Relaxed structures: P4/mmm NbIr(100) on Im-3m Nb(110)

2 cells of NbIr(100) on 3 of Nb(110), with [010] along [1-1-1]; the film is strained by +4.6% and +0.0% in the plane and −2.2% along its normal. The learned potential PET-MAD placed the film on the substrate, for up to three pairs of terminations. DFT then relaxed up to 6 Å on each side of the interface, with the rest of the substrate held and the rest of the film rigid, and the same atoms of each slab alone.

The strained slab of P4/mmm NbIr(100) alone (10 Ir and 10 Nb atoms), relaxed in r2SCAN+rVV10:
20
Lattice="2.8529 0 0 0 8.0692 0 0 0 25.6" pbc="T T F"
Ir 1.875 0.674 6.717
Ir 1.875 4.709 6.719
Nb 0.448 2.691 7.789
Nb 0.447 6.727 7.789
Ir 1.874 0.668 9.345
Ir 1.874 4.703 9.345
Nb 0.447 2.687 10.7
Nb 0.448 6.721 10.7
Ir 1.874 0.669 12.138
Ir 1.874 4.703 12.138
Nb 0.447 2.686 13.532
Nb 0.447 6.721 13.532
Ir 1.874 0.668 14.934
Ir 1.874 4.702 14.934
Nb 0.447 2.687 16.28
Nb 0.447 6.722 16.28
Ir 1.871 0.667 17.835
Ir 1.871 4.702 17.835
Nb 0.442 2.684 18.921
Nb 0.442 6.719 18.921

The interface (10 Ir and 25 Nb atoms), relaxed in r2SCAN+rVV10:
35
Lattice="2.8529 0 0 0 8.0692 0 0 0 38.4" pbc="T T F"
Nb 1.899 2.686 7.319
Nb 0.949 5.376 7.319
Nb 2.85 8.065 7.319
Nb 0.949 1.343 9.544
Nb 2.851 4.033 9.544
Nb 1.9 6.723 9.544
Nb 0 0 11.891
Nb 1.902 2.69 11.891
Nb 0.951 5.38 11.891
Nb 0.017 3.939 14.211
Nb 1.883 6.8 14.17
Nb 0.955 1.343 14.282
Nb 0.8 5.351 16.265
Nb 2.041 2.736 16.711
Nb 2.798 7.979 16.668
Nb 1.496 5.54 18.671
Nb 1.226 1.272 18.819
Ir 2.834 3.402 19.89
Ir 2.83 7.427 20.067
Nb 1.383 5.365 21.422
Nb 1.448 1.43 21.504
Ir 2.848 3.416 22.81
Ir 2.844 7.43 22.829
Nb 1.419 1.388 24.209
Nb 1.419 5.422 24.209
Ir 2.845 3.405 25.604
Ir 2.845 7.44 25.604
Nb 1.415 1.389 27.022
Nb 1.415 5.424 27.022
Ir 2.846 3.406 28.405
Ir 2.846 7.44 28.405
Nb 1.419 1.393 29.945
Nb 1.419 5.428 29.945
Ir 2.852 3.404 31.064
Ir 2.852 7.439 31.064

The strained slab of P4/mmm NbIr(100) alone (10 Ir and 10 Nb atoms), relaxed in r2SCAN+rVV10:
20
Lattice="2.8529 0 0 0 8.0692 0 0 0 25.6" pbc="T T F"
Nb 1.416 1.427 6.684
Nb 1.414 5.461 6.684
Ir 2.842 3.444 7.835
Ir 2.842 7.478 7.835
Nb 1.417 1.427 9.305
Nb 1.418 5.461 9.305
Ir 2.845 3.444 10.685
Ir 2.845 7.478 10.685
Nb 1.419 1.426 12.068
Nb 1.419 5.461 12.068
Ir 2.846 3.444 13.462
Ir 2.846 7.478 13.462
Nb 1.416 1.428 14.88
Nb 1.416 5.463 14.88
Ir 2.846 3.444 16.263
Ir 2.846 7.479 16.263
Nb 1.419 1.432 17.803
Nb 1.419 5.467 17.803
Ir 2.852 3.443 18.922
Ir 2.852 7.478 18.922
